Relaxed surfaces of Fe3B (Pnma)

Miller indices refer to the conventional cell with roughly a = 5.4 Å, b = 6.7 Å, c = 4.4 Å. A slab's termination, or an adsorbate's site, needn't be the most stable one. Unless it was free, the lattice is the bulk crystal's, which may come from another functional.

A (011) slab (12 B and 36 Fe atoms, net moment 81.2 μB), relaxed in RPBE:
48
Lattice="5.4902 0 0 0 8.0318 0 0 0 24.1544" pbc="T T F"
Fe 2.836 0.454 7.223
Fe 5.399 4.47 7.223
Fe 1.909 2.798 7.367
Fe 0.836 6.814 7.367
B 4.846 0.122 7.775
B 3.389 4.138 7.775
Fe 4.464 2.295 7.97
Fe 3.771 6.31 7.97
Fe 0.946 0.992 8.692
Fe 1.8 5.008 8.692
B 0.634 3.199 9.007
B 2.111 7.215 9.007
Fe 3.702 0.453 9.512
Fe 4.533 4.469 9.512
Fe 2.634 2.757 9.755
Fe 0.111 6.773 9.755
Fe 5.377 2.1 10.723
Fe 2.858 6.116 10.723
Fe 1.766 0.384 10.972
Fe 0.979 4.4 10.972
B 3.381 1.637 11.442
B 4.854 5.653 11.442
Fe 3.708 3.902 11.746
Fe 4.527 7.918 11.746
Fe 1.782 2.573 12.409
Fe 0.963 6.588 12.409
B 0.636 0.821 12.712
B 2.109 4.837 12.712
Fe 4.511 2.074 13.183
Fe 3.724 6.09 13.183
Fe 2.632 0.358 13.432
Fe 0.113 4.374 13.432
Fe 2.856 3.717 14.4
Fe 5.379 7.733 14.4
Fe 0.957 2.005 14.643
Fe 1.788 6.021 14.643
B 4.856 3.275 15.147
B 3.379 7.291 15.147
Fe 3.691 1.466 15.463
Fe 4.545 5.482 15.463
Fe 1.719 0.164 16.185
Fe 1.026 4.18 16.185
B 2.101 2.336 16.38
B 0.644 6.352 16.38
Fe 3.581 3.676 16.787
Fe 4.654 7.692 16.787
Fe 0.091 2.004 16.931
Fe 2.654 6.02 16.931

A (011) slab with O added as an adsorbate (24 B, 72 Fe and 1 O atoms, net moment 161.8 μB), relaxed in RPBE with the first 48 atoms held:
97
Lattice="5.4902 8.0318 0 -5.4902 8.0318 0 0 0 24.1544" pbc="T T F"
Fe -0.091 4.47 5.973
Fe -2.654 8.486 5.973
Fe 2.836 8.486 5.973
Fe -0.091 12.502 5.973
Fe 1.909 2.798 6.117
Fe -4.654 6.814 6.117
Fe 0.836 6.814 6.117
Fe 1.909 10.83 6.117
B -2.101 4.138 6.525
B -0.644 8.154 6.525
B 4.846 8.154 6.525
B -2.101 12.17 6.525
Fe -1.026 2.295 6.72
Fe -1.719 6.31 6.72
Fe 3.771 6.31 6.72
Fe -1.026 10.326 6.72
Fe 1.8 5.008 7.442
Fe -4.545 9.024 7.442
Fe 0.946 9.024 7.442
Fe 1.8 13.04 7.442
B 0.634 3.199 7.757
B -3.379 7.215 7.757
B 2.111 7.215 7.757
B 0.634 11.231 7.757
Fe -0.957 4.469 8.262
Fe -1.788 8.485 8.262
Fe 3.702 8.485 8.262
Fe -0.957 12.501 8.262
Fe 0.111 6.773 8.505
Fe -2.856 10.789 8.505
Fe 2.634 10.789 8.505
Fe 0.111 14.805 8.505
Fe -0.113 2.1 9.473
Fe -2.632 6.116 9.473
Fe 2.858 6.116 9.473
Fe -0.113 10.132 9.473
Fe 0.979 4.4 9.722
Fe -3.724 8.416 9.722
Fe 1.766 8.416 9.722
Fe 0.979 12.432 9.722
B -0.636 5.653 10.192
B -2.109 9.669 10.192
B 3.381 9.669 10.192
B -0.636 13.685 10.192
Fe -1.782 3.902 10.496
Fe -0.963 7.918 10.496
Fe 4.527 7.918 10.496
Fe -1.782 11.934 10.496
Fe 0.965 6.588 11.152
Fe -3.704 10.603 11.16
Fe 1.783 10.604 11.156
Fe 0.967 14.618 11.16
B 2.11 4.833 11.468
B 0.636 8.848 11.465
B -4.853 8.854 11.46
B 2.109 12.865 11.464
Fe -0.982 2.076 11.932
Fe -1.771 6.091 11.93
Fe 3.722 6.092 11.929
Fe -0.978 10.107 11.928
Fe 0.109 4.375 12.173
Fe -2.863 8.372 12.189
Fe 2.64 8.393 12.166
Fe 0.111 12.414 12.18
Fe -0.111 15.768 13.148
Fe -0.108 7.724 13.154
Fe -2.636 11.754 13.177
Fe 2.841 11.752 13.169
Fe 0.958 2.009 13.384
Fe -3.694 6.028 13.404
Fe 1.787 6.028 13.381
Fe 0.958 10.046 13.38
B -0.636 3.284 13.887
B -2.087 7.301 13.923
B 3.382 7.294 13.889
B -0.618 11.304 13.9
Fe -0.959 5.491 14.205
Fe -1.79 9.492 14.168
Fe 3.693 9.506 14.212
Fe -0.935 13.52 14.21
Fe 1.013 4.192 14.929
Fe -3.779 8.212 14.924
Fe 1.731 8.205 14.898
Fe 1.005 12.215 14.948
B 0.611 6.382 15.077
B -3.377 10.41 15.067
B 2.086 10.416 15.072
B 0.654 14.386 15.138
Fe -1.896 3.681 15.549
Fe 4.658 7.696 15.534
Fe -1.879 11.715 15.556
Fe 0.101 2.014 15.678
Fe -2.817 6.034 15.678
Fe 2.635 6.007 15.651
Fe -0.845 7.71 15.669
Fe 0.081 10.015 15.732
O -0.461 8.87 16.998

A (011) slab with O added as an adsorbate (24 B, 72 Fe and 1 O atoms, net moment 162.2 μB), relaxed in RPBE with the first 48 atoms held:
97
Lattice="5.4902 8.0318 0 -5.4902 8.0318 0 0 0 24.1544" pbc="T T F"
Fe -0.091 4.47 5.973
Fe -2.654 8.486 5.973
Fe 2.836 8.486 5.973
Fe -0.091 12.502 5.973
Fe 1.909 2.798 6.117
Fe -4.654 6.814 6.117
Fe 0.836 6.814 6.117
Fe 1.909 10.83 6.117
B -2.101 4.138 6.525
B -0.644 8.154 6.525
B 4.846 8.154 6.525
B -2.101 12.17 6.525
Fe -1.026 2.295 6.72
Fe -1.719 6.31 6.72
Fe 3.771 6.31 6.72
Fe -1.026 10.326 6.72
Fe 1.8 5.008 7.442
Fe -4.545 9.024 7.442
Fe 0.946 9.024 7.442
Fe 1.8 13.04 7.442
B 0.634 3.199 7.757
B -3.379 7.215 7.757
B 2.111 7.215 7.757
B 0.634 11.231 7.757
Fe -0.957 4.469 8.262
Fe -1.788 8.485 8.262
Fe 3.702 8.485 8.262
Fe -0.957 12.501 8.262
Fe 0.111 6.773 8.505
Fe -2.856 10.789 8.505
Fe 2.634 10.789 8.505
Fe 0.111 14.805 8.505
Fe -0.113 2.1 9.473
Fe -2.632 6.116 9.473
Fe 2.858 6.116 9.473
Fe -0.113 10.132 9.473
Fe 0.979 4.4 9.722
Fe -3.724 8.416 9.722
Fe 1.766 8.416 9.722
Fe 0.979 12.432 9.722
B -0.636 5.653 10.192
B -2.109 9.669 10.192
B 3.381 9.669 10.192
B -0.636 13.685 10.192
Fe -1.782 3.902 10.496
Fe -0.963 7.918 10.496
Fe 4.527 7.918 10.496
Fe -1.782 11.934 10.496
Fe 0.965 14.62 11.149
Fe 0.964 6.591 11.157
Fe -3.71 10.604 11.16
Fe 1.784 10.602 11.157
B 2.109 4.838 11.458
B -4.853 8.846 11.465
B 0.637 8.851 11.465
B 2.11 12.865 11.463
Fe -0.97 2.08 11.93
Fe -1.764 6.091 11.925
Fe 3.721 6.092 11.925
Fe -0.984 10.104 11.936
Fe 0.111 4.375 12.171
Fe -2.862 8.394 12.195
Fe 2.636 8.388 12.192
Fe 0.11 12.401 12.17
Fe -0.12 7.739 13.165
Fe 2.854 11.747 13.165
Fe -2.65 11.751 13.156
Fe -0.098 15.753 13.164
Fe 0.954 1.982 13.404
Fe -3.687 6.041 13.372
Fe 1.792 6.042 13.382
Fe 0.958 10.036 13.386
B -0.623 3.283 13.886
B -2.136 7.314 13.924
B 3.398 7.291 13.911
B -0.642 11.302 13.886
Fe -0.956 5.5 14.196
Fe -1.826 9.496 14.212
Fe 3.714 9.492 14.208
Fe -0.971 13.503 14.193
Fe 0.989 4.225 14.912
Fe 1.726 8.219 14.928
Fe 1.013 12.194 14.917
B -3.374 10.508 15.022
B 0.63 14.317 15.035
B 0.64 6.391 15.101
Fe -3.787 8.181 15.099
B 2.113 10.397 15.094
Fe -1.872 3.68 15.551
Fe 4.66 7.647 15.607
Fe -0.851 7.693 15.557
Fe -1.868 11.732 15.56
Fe 0.1 2.11 15.707
Fe -2.854 5.983 15.654
Fe 2.658 6.034 15.668
Fe 0.09 10.029 15.675
O 0.382 0.577 16.665

A (011) slab with O added as an adsorbate (24 B, 72 Fe and 1 O atoms, net moment 161.7 μB), relaxed in RPBE with the first 48 atoms held:
97
Lattice="5.4902 8.0318 0 -5.4902 8.0318 0 0 0 24.1544" pbc="T T F"
Fe -0.091 4.47 5.973
Fe -2.654 8.486 5.973
Fe 2.836 8.486 5.973
Fe -0.091 12.502 5.973
Fe 1.909 2.798 6.117
Fe -4.654 6.814 6.117
Fe 0.836 6.814 6.117
Fe 1.909 10.83 6.117
B -2.101 4.138 6.525
B -0.644 8.154 6.525
B 4.846 8.154 6.525
B -2.101 12.17 6.525
Fe -1.026 2.295 6.72
Fe -1.719 6.31 6.72
Fe 3.771 6.31 6.72
Fe -1.026 10.326 6.72
Fe 1.8 5.008 7.442
Fe -4.545 9.024 7.442
Fe 0.946 9.024 7.442
Fe 1.8 13.04 7.442
B 0.634 3.199 7.757
B -3.379 7.215 7.757
B 2.111 7.215 7.757
B 0.634 11.231 7.757
Fe -0.957 4.469 8.262
Fe -1.788 8.485 8.262
Fe 3.702 8.485 8.262
Fe -0.957 12.501 8.262
Fe 0.111 6.773 8.505
Fe -2.856 10.789 8.505
Fe 2.634 10.789 8.505
Fe 0.111 14.805 8.505
Fe -0.113 2.1 9.473
Fe -2.632 6.116 9.473
Fe 2.858 6.116 9.473
Fe -0.113 10.132 9.473
Fe 0.979 4.4 9.722
Fe -3.724 8.416 9.722
Fe 1.766 8.416 9.722
Fe 0.979 12.432 9.722
B -0.636 5.653 10.192
B -2.109 9.669 10.192
B 3.381 9.669 10.192
B -0.636 13.685 10.192
Fe -1.782 3.902 10.496
Fe -0.963 7.918 10.496
Fe 4.527 7.918 10.496
Fe -1.782 11.934 10.496
Fe 0.959 6.594 11.158
Fe -3.707 10.604 11.157
Fe 1.778 10.602 11.153
Fe 0.966 14.617 11.165
B 2.11 4.841 11.46
B 0.633 8.849 11.466
B -4.854 8.856 11.456
B 2.106 12.866 11.461
Fe -0.981 2.075 11.931
Fe -1.774 6.09 11.928
Fe 3.724 6.091 11.93
Fe -0.981 10.105 11.93
Fe 0.114 4.37 12.174
Fe -2.862 8.383 12.185
Fe 2.636 8.398 12.175
Fe 0.109 12.409 12.178
Fe 2.853 11.742 13.138
Fe -0.116 15.769 13.136
Fe -0.108 7.742 13.185
Fe -2.635 11.753 13.157
Fe 0.953 2.013 13.392
Fe -3.702 6.011 13.408
Fe 1.787 6.026 13.38
Fe 0.953 10.048 13.383
B -0.643 3.283 13.891
B -2.108 7.3 13.905
B 3.384 7.294 13.888
B -0.631 11.31 13.897
Fe -0.966 5.491 14.168
Fe -1.804 9.491 14.203
Fe 3.703 9.506 14.222
Fe -0.931 13.524 14.214
Fe 1.011 4.208 14.92
Fe -3.814 8.222 14.906
Fe 1.736 8.207 14.919
Fe 1.025 12.211 14.942
B 0.624 6.418 15.059
B -3.388 10.405 15.093
B 2.102 10.379 15.117
B 0.678 14.348 15.157
Fe -1.937 3.73 15.522
Fe 4.674 7.689 15.529
Fe -1.899 11.718 15.535
Fe 0.083 2.042 15.697
Fe 2.642 6.022 15.67
Fe -0.871 7.642 15.662
Fe 0.084 9.987 15.654
Fe -2.818 6.112 15.755
O -1.86 6.968 17.003

A (011) slab (24 B and 72 Fe atoms, net moment 162.6 μB), relaxed in RPBE with the first 48 atoms held:
96
Lattice="5.4902 8.0318 0 -5.4902 8.0318 0 0 0 24.1544" pbc="T T F"
Fe -0.091 4.47 5.973
Fe -2.654 8.486 5.973
Fe 2.836 8.486 5.973
Fe -0.091 12.502 5.973
Fe 1.909 2.798 6.117
Fe -4.654 6.814 6.117
Fe 0.836 6.814 6.117
Fe 1.909 10.83 6.117
B -2.101 4.138 6.525
B -0.644 8.154 6.525
B 4.846 8.154 6.525
B -2.101 12.17 6.525
Fe -1.026 2.295 6.72
Fe -1.719 6.31 6.72
Fe 3.771 6.31 6.72
Fe -1.026 10.326 6.72
Fe 1.8 5.008 7.442
Fe -4.545 9.024 7.442
Fe 0.946 9.024 7.442
Fe 1.8 13.04 7.442
B 0.634 3.199 7.757
B -3.379 7.215 7.757
B 2.111 7.215 7.757
B 0.634 11.231 7.757
Fe -0.957 4.469 8.262
Fe -1.788 8.485 8.262
Fe 3.702 8.485 8.262
Fe -0.957 12.501 8.262
Fe 0.111 6.773 8.505
Fe -2.856 10.789 8.505
Fe 2.634 10.789 8.505
Fe 0.111 14.805 8.505
Fe -0.113 2.1 9.473
Fe -2.632 6.116 9.473
Fe 2.858 6.116 9.473
Fe -0.113 10.132 9.473
Fe 0.979 4.4 9.722
Fe -3.724 8.416 9.722
Fe 1.766 8.416 9.722
Fe 0.979 12.432 9.722
B -0.636 5.653 10.192
B -2.109 9.669 10.192
B 3.381 9.669 10.192
B -0.636 13.685 10.192
Fe -1.782 3.902 10.496
Fe -0.963 7.918 10.496
Fe 4.527 7.918 10.496
Fe -1.782 11.934 10.496
Fe 0.963 6.588 11.159
Fe -3.709 10.604 11.159
Fe 1.782 10.604 11.158
Fe 0.963 14.62 11.158
B 2.109 4.836 11.463
B -4.855 8.853 11.461
B 0.636 8.851 11.464
B 2.109 12.868 11.461
Fe -0.981 2.076 11.933
Fe -1.769 6.091 11.93
Fe 3.725 6.089 11.933
Fe -0.978 10.105 11.931
Fe 0.112 4.373 12.178
Fe -2.861 8.389 12.184
Fe 2.635 8.391 12.178
Fe 0.113 12.406 12.181
Fe -0.116 15.769 13.147
Fe -0.107 7.729 13.16
Fe -2.637 11.747 13.156
Fe 2.853 11.749 13.151
Fe 0.955 2.007 13.394
Fe -3.704 6.024 13.394
Fe 1.788 6.021 13.392
Fe 0.957 10.038 13.39
B -0.635 3.276 13.893
B -2.112 7.292 13.9
B 3.379 7.29 13.893
B -0.634 11.308 13.895
Fe -0.952 5.481 14.204
Fe -1.804 9.498 14.209
Fe 3.695 9.499 14.215
Fe -0.944 13.514 14.216
Fe 1.018 4.184 14.936
Fe -3.773 8.198 14.934
Fe 1.725 8.198 14.934
Fe 1.026 12.215 14.934
B 0.637 6.362 15.111
B -3.388 10.379 15.116
B 2.1 10.371 15.127
B 0.644 14.386 15.134
Fe -1.909 3.679 15.536
Fe -0.84 7.698 15.541
Fe 4.65 7.694 15.537
Fe -1.904 11.709 15.544
Fe 0.091 2.011 15.691
Fe -2.837 6.023 15.68
Fe 2.653 6.021 15.685
Fe 0.09 10.032 15.668

A (211) slab (20 B and 60 Fe atoms, net moment 148.3 μB), relaxed in r2SCAN:
80
Lattice="7.9747 0 0 3.2908 9.106 0 0 0 25.3242" pbc="T T F"
Fe 4.524 1.007 7.203
B 1.749 3.33 7.504
Fe 3.862 3.368 7.761
Fe 8.485 5.104 7.996
Fe 6.137 6.759 8.014
Fe 4.334 8.395 8.116
B 6.485 8.818 8.093
Fe 6.728 0.577 8.285
B 5.7 2.41 8.359
Fe 7.971 2.748 8.36
Fe 2.172 1.539 8.557
Fe 8.349 7.844 8.635
Fe 6.12 4.411 8.657
Fe 3.842 5.903 8.723
B 10.511 7.83 9.094
Fe 2.14 3.946 9.364
Fe 4.457 0.997 9.499
B 7.406 6.132 9.494
Fe 9.59 6.217 9.982
Fe 0.459 0.521 10.075
Fe 6.1 8.104 10.079
Fe 4.437 3.448 10.245
Fe 6.609 2.191 10.313
B 8.857 2.573 10.266
Fe 5.603 5.692 10.603
Fe 7.78 4.383 10.712
B 3.352 5.259 10.726
Fe 3.783 7.318 10.762
Fe 9.44 8.784 10.84
Fe 2.651 1.684 11.003
B 4.89 1.71 11.443
Fe 7.792 6.815 11.454
Fe 2.095 3.927 11.736
B 4.98 9.061 11.66
Fe 7.244 9.086 12.121
Fe 8.411 1.911 12.262
Fe 6.077 3.44 12.325
B 6.531 5.496 12.452
Fe 10.077 6.355 12.468
Fe 4.293 5.07 12.564
Fe 3.238 8.588 12.761
Fe 5.428 7.304 12.856
B 8.974 8.162 12.872
Fe 6.138 1.113 13
Fe 3.803 2.641 13.062
Fe 8.261 4.573 13.203
Fe 2.145 0.626 13.589
B 2.55 4.597 13.665
B 7.325 2.842 13.881
Fe 7.713 6.843 13.871
Fe 1.589 2.869 14.321
Fe 6.066 4.874 14.485
Fe 4.435 0.169 14.612
Fe 3.748 6.34 14.562
B 4.179 8.399 14.598
Fe 9.902 7.966 14.722
Fe 5.606 2.361 15.012
Fe 7.777 1.104 15.079
B 3.358 1.98 15.058
Fe 3.781 4.032 15.249
Fe 9.405 5.554 15.245
Fe 5.915 7.441 15.342
Fe 7.757 3.555 15.825
B 8.1 7.526 15.83
Fe 2.099 0.606 15.96
B 4.995 5.828 16.23
Fe 3.689 7.755 16.601
Fe 6.094 0.142 16.668
Fe 7.157 5.814 16.69
Fe 2.068 3.013 16.767
Fe 4.243 1.804 16.964
B 6.514 2.142 16.966
Fe 5.487 3.976 17.039
B 9.02 4.841 17.231
Fe 3.197 5.263 17.208
Fe 9.369 6.899 17.31
Fe 7.02 8.554 17.329
Fe 8.353 1.185 17.563
B 2.491 1.222 17.82
Fe 7.691 3.545 18.121

A (010) slab (8 B and 24 Fe atoms, net moment 59.8 μB), relaxed in r2SCAN:
32
Lattice="4.3216 0 0 0 5.4912 0 0 0 26.8042" pbc="T T F"
Fe 2.648 0.973 7.187
Fe 3.835 3.718 7.187
Fe 0.507 0.097 8.373
B 3.97 2.09 8.399
Fe 1.654 2.843 8.373
B 2.513 4.836 8.399
Fe 2.796 0.963 9.714
Fe 3.687 3.709 9.714
Fe 0.642 1.785 10.403
Fe 1.519 4.531 10.403
B 1.813 0.626 11.724
Fe 2.635 2.64 11.732
B 0.348 3.371 11.724
Fe 3.848 5.385 11.732
Fe 0.619 1.777 13.021
Fe 1.542 4.522 13.021
Fe 2.78 0.969 13.783
Fe 3.702 3.715 13.783
Fe 0.474 0.106 15.073
B 3.974 2.12 15.08
Fe 1.687 2.851 15.073
B 2.509 4.866 15.08
Fe 2.803 0.961 16.402
Fe 3.679 3.706 16.402
Fe 0.635 1.782 17.09
Fe 1.526 4.528 17.09
B 1.809 0.656 18.405
Fe 2.668 2.648 18.431
B 0.352 3.401 18.405
Fe 3.815 5.394 18.431
Fe 0.487 1.773 19.617
Fe 1.674 4.519 19.617
